Relaxed surfaces of GaRhO3 (P63/mmc)

Miller indices refer to the conventional cell with roughly a = 3.2 Å, c = 11.7 Å. A slab's termination, or an adsorbate's site, needn't be the most stable one. Unless it was free, the lattice is the bulk crystal's, which may come from another functional.

A (0001) slab (2 Ga, 6 O and 2 Rh atoms), relaxed in r2SCAN with the first 4 atoms held:
10
Lattice="3.1977 0 0 -1.5988 2.7692 0 0 0 24.0769" pbc="T T F"
Rh 0 0 10.103
O 1.599 0.923 11.042
Ga 1.599 0.923 13.035
O 0 1.846 13.035
O 1.599 0.923 6.765
Ga 0 1.846 7.238
O 0 1.846 9.12
O 1.599 0.923 15.001
Rh 0 0 15.962
O 0 1.846 16.808

A (0001) slab (4 Ga, 12 O and 4 Rh atoms), relaxed in r2SCAN:
20
Lattice="3.1977 0 0 0 5.5385 0 0 0 26.07" pbc="T T F"
O 0 3.772 6.743
Ga 1.599 3.869 7.498
O 1.599 4.721 9.145
O 0 1.927 9.171
Rh 0 0.115 10.101
Rh 1.599 2.828 10.103
O 1.599 1.01 11.045
O 0 3.776 11.034
O 0 1.933 13.028
Ga 0 3.779 12.995
O 1.599 4.702 13.042
Ga 1.599 1.01 13.075
O 1.599 1.007 15.036
O 0 3.779 15.025
Rh 0 0.059 15.967
Rh 1.599 2.885 15.969
O 0 1.952 16.925
O 1.599 4.696 16.899
Ga 0 1.099 18.572
O 1.599 1.003 19.327

A (10-16) slab (14 Ga, 42 O and 14 Rh atoms), relaxed in r2SCAN with the first 30 atoms held:
70
Lattice="3.1977 0 0 0 20.3388 0 0 0 27.0857" pbc="T T F"
O 1.599 2.028 11.367
Ga 0 5.44 11.398
O 1.599 8.852 11.429
O 1.599 15.609 11.398
Rh 0 10.148 11.664
Rh 1.599 20.317 11.664
O 1.599 4.686 11.93
O 1.599 11.443 11.899
Ga 0 14.855 11.93
O 1.599 18.267 11.961
Ga 1.599 3.178 12.995
O 0 6.589 13.026
O 0 13.347 12.995
O 0 20.105 12.964
Rh 1.599 7.885 13.261
Rh 0 18.055 13.261
O 0 2.424 13.527
O 0 9.181 13.496
Ga 1.599 12.593 13.527
O 0 16.005 13.558
Ga 0 0.915 14.592
O 1.599 4.327 14.623
O 1.599 11.085 14.592
O 1.599 17.842 14.561
Rh 0 5.623 14.858
Rh 1.599 15.792 14.858
O 1.599 0.161 15.124
O 1.599 6.919 15.093
Ga 0 10.331 15.124
O 1.599 13.742 15.156
O 0 4.358 7.392
Rh 1.599 4.188 8.453
O 1.599 2.269 8.86
O 0 17.347 9.584
O 0 4.184 9.811
Ga 1.599 7.87 9.762
O 0 11.079 9.902
Rh 0 2.141 10.093
O 0 6.874 10.201
Rh 1.599 12.354 10.161
Ga 1.599 17.185 10.325
O 0 13.548 10.36
O 0 0.185 10.453
O 0 2.133 16.202
O 0 15.6 16.183
Ga 1.599 18.939 16.159
O 0 8.844 16.41
Rh 0 13.562 16.427
Rh 1.599 3.384 16.473
Ga 1.599 7.949 16.638
O 0 4.715 16.71
O 0 11.51 16.679
O 0 18.238 16.741
O 1.599 13.321 17.71
O 1.599 20.217 17.787
Rh 1.599 11.322 18.032
Ga 0 16.803 17.987
Rh 0 1.149 18.05
O 1.599 6.75 18.06
O 1.599 2.449 18.329
Ga 0 5.717 18.294
O 1.599 16.009 18.434
O 0 11.016 19.074
Ga 1.599 14.365 19.393
O 0 18.109 19.42
Rh 1.599 19.329 19.558
O 0 4.565 19.67
O 0 0.241 19.81
Ga 1.599 3.39 20.073
O 0 14.154 20.119
